Relaxed structures from a DFT study of RuCl(CO)2 adsorbed on Ru(0001)

They can include metastable forms and reference structures, such as a clean host or a free molecule. Learned potentials proposed many of the starting structures, and made any amorphous part.

A slab (C2ClO2Ru65), relaxed in rev-vdW-DF2 with the first 32 atoms held:
70
Lattice="10.8425 0 0 -5.4212 9.3898 0 0 0 25" pbc="T T F"
Ru 0 1.565 6
Ru 2.711 1.565 6
Ru 5.421 1.565 6
Ru 8.132 1.565 6
Ru -1.355 3.912 6
Ru 1.355 3.912 6
Ru 4.066 3.912 6
Ru 6.777 3.912 6
Ru -2.711 6.26 6
Ru 0 6.26 6
Ru 2.711 6.26 6
Ru 5.421 6.26 6
Ru -4.066 8.607 6
Ru -1.355 8.607 6
Ru 1.355 8.607 6
Ru 4.066 8.607 6
Ru 1.355 0.783 8.138
Ru 4.066 0.783 8.138
Ru 6.777 0.783 8.138
Ru 9.487 0.783 8.138
Ru 0 3.13 8.138
Ru 2.711 3.13 8.138
Ru 5.421 3.13 8.138
Ru 8.132 3.13 8.138
Ru -1.355 5.477 8.138
Ru 1.355 5.477 8.138
Ru 4.066 5.477 8.138
Ru 6.777 5.477 8.138
Ru -2.711 7.825 8.138
Ru 0 7.825 8.138
Ru 2.711 7.825 8.138
Ru 5.421 7.825 8.138
Ru 4.061 3.911 10.245
Ru 5.437 6.261 10.246
Ru 0.005 1.561 10.273
Ru 2.73 1.567 10.263
Ru 5.428 1.57 10.279
Ru 8.135 1.565 10.267
Ru -1.349 3.909 10.275
Ru 1.358 3.912 10.273
Ru 6.779 3.903 10.272
Ru -2.696 6.253 10.283
Ru 0 6.259 10.274
Ru 2.709 6.262 10.267
Ru -4.062 8.604 10.262
Ru -1.348 8.599 10.279
Ru 1.363 8.606 10.279
Ru 4.071 8.601 10.268
Ru 4.066 0.749 12.335
Ru 1.368 0.791 12.325
Ru 6.784 0.761 12.336
Ru 9.487 0.773 12.33
Ru -0.008 3.099 12.332
Ru 8.149 3.129 12.334
Ru -1.367 5.472 12.334
Ru 4.103 5.543 12.318
Ru 6.807 5.488 12.332
Ru -2.711 7.827 12.329
Ru -0.003 7.838 12.331
Ru 2.732 7.842 12.33
Ru 5.418 7.813 12.324
Ru 2.628 3.041 12.35
Ru 5.451 3.122 12.431
Ru 1.36 5.464 12.382
Ru 3.991 4.267 14.391
C 5.451 2.889 14.478
Cl 1.76 5.148 14.756
O 5.975 2.237 15.315
C 4.863 5.371 15.642
O 5.445 6.087 16.339

A slab (C2ClO2Ru65), relaxed in rev-vdW-DF2 with the first 32 atoms held:
70
Lattice="10.8425 0 0 -5.4212 9.3898 0 0 0 25" pbc="T T F"
Ru 0 1.565 6
Ru 2.711 1.565 6
Ru 5.421 1.565 6
Ru 8.132 1.565 6
Ru -1.355 3.912 6
Ru 1.355 3.912 6
Ru 4.066 3.912 6
Ru 6.777 3.912 6
Ru -2.711 6.26 6
Ru 0 6.26 6
Ru 2.711 6.26 6
Ru 5.421 6.26 6
Ru -4.066 8.607 6
Ru -1.355 8.607 6
Ru 1.355 8.607 6
Ru 4.066 8.607 6
Ru 1.355 0.783 8.138
Ru 4.066 0.783 8.138
Ru 6.777 0.783 8.138
Ru 9.487 0.783 8.138
Ru 0 3.13 8.138
Ru 2.711 3.13 8.138
Ru 5.421 3.13 8.138
Ru 8.132 3.13 8.138
Ru -1.355 5.477 8.138
Ru 1.355 5.477 8.138
Ru 4.066 5.477 8.138
Ru 6.777 5.477 8.138
Ru -2.711 7.825 8.138
Ru 0 7.825 8.138
Ru 2.711 7.825 8.138
Ru 5.421 7.825 8.138
Ru -0.005 6.266 10.242
Ru 2.712 6.261 10.241
Ru 5.46 6.273 10.236
Ru 0.003 1.556 10.285
Ru 2.708 1.567 10.279
Ru 5.426 1.559 10.277
Ru 8.139 1.556 10.267
Ru -1.35 3.906 10.276
Ru 1.361 3.905 10.258
Ru 4.072 3.898 10.252
Ru 6.786 3.908 10.271
Ru -2.708 6.253 10.276
Ru -4.061 8.609 10.291
Ru -1.35 8.606 10.28
Ru 1.357 8.594 10.274
Ru 4.067 8.601 10.28
Ru 1.363 0.762 12.336
Ru 4.065 0.778 12.333
Ru 6.774 0.781 12.327
Ru 9.477 0.795 12.33
Ru 5.441 3.103 12.331
Ru 8.117 3.125 12.329
Ru 4.111 5.421 12.262
Ru -1.381 5.494 12.323
Ru 1.306 5.479 12.345
Ru 6.791 5.464 12.322
Ru -2.695 7.82 12.334
Ru -0.018 7.827 12.331
Ru -0.017 3.112 12.372
Ru 2.759 3.163 12.404
Ru 2.71 7.812 12.389
Ru 5.417 7.829 12.366
C 1.446 4.207 14.01
O 0.532 3.507 14.491
Ru 3.056 5.238 14.455
Cl 3.916 7.614 14.531
C 4.082 4.11 15.525
O 4.693 3.334 16.136

A slab (C2ClO2Ru65), relaxed in rev-vdW-DF2 with the first 32 atoms held:
70
Lattice="10.8425 0 0 -5.4212 9.3898 0 0 0 25" pbc="T T F"
Ru 0 1.565 6
Ru 2.711 1.565 6
Ru 5.421 1.565 6
Ru 8.132 1.565 6
Ru -1.355 3.912 6
Ru 1.355 3.912 6
Ru 4.066 3.912 6
Ru 6.777 3.912 6
Ru -2.711 6.26 6
Ru 0 6.26 6
Ru 2.711 6.26 6
Ru 5.421 6.26 6
Ru -4.066 8.607 6
Ru -1.355 8.607 6
Ru 1.355 8.607 6
Ru 4.066 8.607 6
Ru 1.355 0.783 8.138
Ru 4.066 0.783 8.138
Ru 6.777 0.783 8.138
Ru 9.487 0.783 8.138
Ru 0 3.13 8.138
Ru 2.711 3.13 8.138
Ru 5.421 3.13 8.138
Ru 8.132 3.13 8.138
Ru -1.355 5.477 8.138
Ru 1.355 5.477 8.138
Ru 4.066 5.477 8.138
Ru 6.777 5.477 8.138
Ru -2.711 7.825 8.138
Ru 0 7.825 8.138
Ru 2.711 7.825 8.138
Ru 5.421 7.825 8.138
Ru -1.363 3.923 10.236
Ru 4.1 3.924 10.239
Ru 0.007 1.556 10.255
Ru 2.718 1.558 10.258
Ru 5.431 1.562 10.271
Ru 8.135 1.558 10.275
Ru 1.364 3.909 10.251
Ru 6.779 3.904 10.275
Ru 0.006 6.247 10.276
Ru -2.704 6.258 10.278
Ru 2.705 6.252 10.286
Ru 5.429 6.261 10.283
Ru -4.065 8.611 10.273
Ru -1.351 8.602 10.279
Ru 1.362 8.6 10.264
Ru 4.067 8.6 10.285
Ru 4.086 0.76 12.334
Ru 6.762 0.773 12.329
Ru -0.066 3.12 12.326
Ru 2.77 3.083 12.303
Ru 5.421 3.126 12.325
Ru 8.114 3.146 12.319
Ru -1.373 5.48 12.327
Ru 4.098 5.494 12.329
Ru 6.784 5.468 12.335
Ru -2.711 7.822 12.332
Ru -0.003 7.829 12.328
Ru 2.708 7.826 12.332
Ru 5.424 7.794 12.33
Ru 1.399 0.816 12.417
Ru 9.465 0.76 12.371
Ru 1.346 5.463 12.411
C 0.122 1.766 13.972
Ru 1.629 2.933 14.449
O 10.031 1.104 14.48
Cl 1.849 5.301 14.787
C 2.724 1.978 15.634
O 3.389 1.308 16.307

A slab (C2ClO2Ru65), relaxed in rev-vdW-DF2 with the first 32 atoms held:
70
Lattice="10.8425 0 0 -5.4212 9.3898 0 0 0 25" pbc="T T F"
Ru 0 1.565 6
Ru 2.711 1.565 6
Ru 5.421 1.565 6
Ru 8.132 1.565 6
Ru -1.355 3.912 6
Ru 1.355 3.912 6
Ru 4.066 3.912 6
Ru 6.777 3.912 6
Ru -2.711 6.26 6
Ru 0 6.26 6
Ru 2.711 6.26 6
Ru 5.421 6.26 6
Ru -4.066 8.607 6
Ru -1.355 8.607 6
Ru 1.355 8.607 6
Ru 4.066 8.607 6
Ru 1.355 0.783 8.138
Ru 4.066 0.783 8.138
Ru 6.777 0.783 8.138
Ru 9.487 0.783 8.138
Ru 0 3.13 8.138
Ru 2.711 3.13 8.138
Ru 5.421 3.13 8.138
Ru 8.132 3.13 8.138
Ru -1.355 5.477 8.138
Ru 1.355 5.477 8.138
Ru 4.066 5.477 8.138
Ru 6.777 5.477 8.138
Ru -2.711 7.825 8.138
Ru 0 7.825 8.138
Ru 2.711 7.825 8.138
Ru 5.421 7.825 8.138
Ru 1.361 3.883 10.234
Ru 0.008 6.252 10.213
Ru 2.733 6.262 10.242
Ru 0.002 1.554 10.273
Ru 2.722 1.565 10.28
Ru 5.427 1.563 10.271
Ru 8.139 1.567 10.288
Ru -1.357 3.92 10.278
Ru 4.075 3.915 10.279
Ru 6.782 3.916 10.268
Ru -2.689 6.25 10.275
Ru 5.423 6.251 10.29
Ru -4.061 8.603 10.28
Ru -1.338 8.596 10.268
Ru 1.354 8.615 10.282
Ru 4.076 8.616 10.271
Ru 1.365 0.786 12.331
Ru 4.048 0.799 12.328
Ru 6.787 0.83 12.335
Ru 9.496 0.8 12.331
Ru 0.008 3.096 12.329
Ru 2.689 3.138 12.318
Ru 5.431 3.127 12.334
Ru 8.116 3.121 12.339
Ru 1.363 5.442 12.251
Ru 6.771 5.482 12.336
Ru -2.743 7.84 12.332
Ru 2.727 7.826 12.347
Ru 5.458 7.844 12.323
Ru 4.024 5.485 12.374
Ru 0.001 7.882 12.436
Ru -1.37 5.459 12.473
Ru 0.437 6.135 14.374
C -0.049 8.102 14.424
C -1.422 5.393 14.519
Cl 2.987 6.666 14.54
O -2.111 5.109 15.441
O -0.214 8.778 15.383

A slab (C2ClO2Ru65), relaxed in rev-vdW-DF2 with the first 32 atoms held:
70
Lattice="10.8425 0 0 -5.4212 9.3898 0 0 0 25" pbc="T T F"
Ru 0 1.565 6
Ru 2.711 1.565 6
Ru 5.421 1.565 6
Ru 8.132 1.565 6
Ru -1.355 3.912 6
Ru 1.355 3.912 6
Ru 4.066 3.912 6
Ru 6.777 3.912 6
Ru -2.711 6.26 6
Ru 0 6.26 6
Ru 2.711 6.26 6
Ru 5.421 6.26 6
Ru -4.066 8.607 6
Ru -1.355 8.607 6
Ru 1.355 8.607 6
Ru 4.066 8.607 6
Ru 1.355 0.783 8.138
Ru 4.066 0.783 8.138
Ru 6.777 0.783 8.138
Ru 9.487 0.783 8.138
Ru 0 3.13 8.138
Ru 2.711 3.13 8.138
Ru 5.421 3.13 8.138
Ru 8.132 3.13 8.138
Ru -1.355 5.477 8.138
Ru 1.355 5.477 8.138
Ru 4.066 5.477 8.138
Ru 6.777 5.477 8.138
Ru -2.711 7.825 8.138
Ru 0 7.825 8.138
Ru 2.711 7.825 8.138
Ru 5.421 7.825 8.138
Ru -2.714 6.263 10.245
Ru -0.002 6.255 10.21
Ru 0.012 1.553 10.272
Ru 2.721 1.559 10.287
Ru 5.43 1.557 10.268
Ru 8.139 1.56 10.28
Ru -1.349 3.9 10.261
Ru 1.365 3.907 10.284
Ru 4.069 3.907 10.27
Ru 6.785 3.904 10.275
Ru 2.709 6.254 10.265
Ru 5.43 6.25 10.276
Ru -4.065 8.608 10.277
Ru -1.336 8.603 10.279
Ru 1.347 8.595 10.273
Ru 4.073 8.606 10.278
Ru 1.373 0.765 12.332
Ru 4.066 0.798 12.337
Ru 6.793 0.791 12.335
Ru 9.487 0.753 12.325
Ru 2.745 3.1 12.334
Ru 5.42 3.122 12.332
Ru 8.118 3.14 12.334
Ru -1.381 5.472 12.291
Ru 4.1 5.486 12.325
Ru 6.812 5.481 12.323
Ru -2.735 7.834 12.332
Ru 5.424 7.813 12.331
Ru 2.752 7.853 12.33
Ru -0.013 3.118 12.38
Ru 1.423 5.469 12.407
Ru -0.006 7.834 12.464
C 1.794 5.577 14.363
Ru -0.205 5.922 14.4
C -0.088 7.914 14.536
Cl -0.495 3.518 14.777
O 2.533 5.529 15.287
O -0.071 8.704 15.417
